Relaxed structures: SnF2Br2

Biaxial strain was applied to SnF2Br2 in the (010) plane. Positive strain is tensile. Indices refer to the conventional cell of the ordered crystal (Cmmm). The atoms and the rest of the lattice relaxed, so that the only stress is the imposed one.

SnF2Br2 (Cmmm), unstable to distortion according to a learned potential, relaxed in r2SCAN+D3(BJ):
{"group": "Cmmm", "cell": {"a": 4.178, "b": 15.819, "c": 4.175}, "sites": [["Br", "4j", 0, 0.3457, 0.5], ["F", "2b", 0, 0.5, 0], ["F", "2d", 0, 0, 0.5], ["Sn", "2c", 0, 0.5, 0.5]]}

SnF2Br2 (Cmmm), unstable to distortion according to a learned potential, relaxed in rVV10:
{"group": "Cmmm", "cell": {"a": 4.262, "b": 15.551, "c": 4.254}, "sites": [["Br", "4j", 0, 0.3398, 0.5], ["F", "2b", 0, 0.5, 0], ["F", "2d", 0, 0, 0.5], ["Sn", "2c", 0, 0.5, 0.5]]}

SnF2Br2 (Cmmm), -2.4% biaxial strain in the (010) plane, relaxed in r2SCAN+D3(BJ):
{"group": "Cmmm", "cell": {"a": 4.077, "b": 15.904, "c": 4.075}, "sites": [["Br", "4j", 0, 0.3461, 0.5], ["F", "2b", 0, 0.5, 0], ["F", "2d", 0, 0, 0.5], ["Sn", "2c", 0, 0.5, 0.5]]}

SnF2Br2 (Cmmm), -2.4% biaxial strain in the (010) plane, relaxed in rVV10:
{"group": "Cmmm", "cell": {"a": 4.159, "b": 15.674, "c": 4.152}, "sites": [["Br", "4j", 0, 0.3408, 0.5], ["F", "2b", 0, 0.5, 0], ["F", "2d", 0, 0, 0.5], ["Sn", "2c", 0, 0.5, 0.5]]}

SnF2Br2 (Cmmm), -1.2% biaxial strain in the (010) plane, relaxed in r2SCAN+D3(BJ):
{"group": "Cmmm", "cell": {"a": 4.128, "b": 15.866, "c": 4.125}, "sites": [["Br", "4j", 0, 0.346, 0.5], ["F", "2b", 0, 0.5, 0], ["F", "2d", 0, 0, 0.5], ["Sn", "2c", 0, 0.5, 0.5]]}

SnF2Br2 (Cmmm), -1.2% biaxial strain in the (010) plane, relaxed in rVV10:
{"group": "Cmmm", "cell": {"a": 4.21, "b": 15.612, "c": 4.203}, "sites": [["Br", "4j", 0, 0.3403, 0.5], ["F", "2b", 0, 0.5, 0], ["F", "2d", 0, 0, 0.5], ["Sn", "2c", 0, 0.5, 0.5]]}

SnF2Br2 (Cmmm), +1.2% biaxial strain in the (010) plane, relaxed in r2SCAN+D3(BJ):
{"group": "Cmmm", "cell": {"a": 4.228, "b": 15.767, "c": 4.225}, "sites": [["Br", "4j", 0, 0.3454, 0.5], ["F", "2b", 0, 0.5, 0], ["F", "2d", 0, 0, 0.5], ["Sn", "2c", 0, 0.5, 0.5]]}

SnF2Br2 (Cmmm), +1.2% biaxial strain in the (010) plane, relaxed in rVV10:
{"group": "Cmmm", "cell": {"a": 4.313, "b": 15.489, "c": 4.305}, "sites": [["Br", "4j", 0, 0.3394, 0.5], ["F", "2b", 0, 0.5, 0], ["F", "2d", 0, 0, 0.5], ["Sn", "2c", 0, 0.5, 0.5]]}

SnF2Br2 (Cmmm), +2.4% biaxial strain in the (010) plane, relaxed in r2SCAN+D3(BJ):
{"group": "Cmmm", "cell": {"a": 4.278, "b": 15.717, "c": 4.275}, "sites": [["Br", "4j", 0, 0.3451, 0.5], ["F", "2b", 0, 0.5, 0], ["F", "2d", 0, 0, 0.5], ["Sn", "2c", 0, 0.5, 0.5]]}

SnF2Br2 (Cmmm), +2.4% biaxial strain in the (010) plane, relaxed in rVV10:
{"group": "Cmmm", "cell": {"a": 4.364, "b": 15.427, "c": 4.356}, "sites": [["Br", "4j", 0, 0.3388, 0.5], ["F", "2b", 0, 0.5, 0], ["F", "2d", 0, 0, 0.5], ["Sn", "2c", 0, 0.5, 0.5]]}

SnF2Br2 (Cmmm), +2.4% biaxial strain in the (010) plane, other dimensions held, relaxed in r2SCAN+D3(BJ):
{"group": "Cmmm", "cell": {"a": 4.278, "b": 15.812, "c": 4.275}, "sites": [["Br", "4j", 0, 0.346, 0.5], ["F", "2b", 0, 0.5, 0], ["F", "2d", 0, 0, 0.5], ["Sn", "2c", 0, 0.5, 0.5]]}

SnF2Br2 (Cmmm), +2.4% biaxial strain in the (010) plane, other dimensions held, relaxed in rVV10:
{"group": "Cmmm", "cell": {"a": 4.364, "b": 15.551, "c": 4.356}, "sites": [["Br", "4j", 0, 0.34, 0.5], ["F", "2b", 0, 0.5, 0], ["F", "2d", 0, 0, 0.5], ["Sn", "2c", 0, 0.5, 0.5]]}
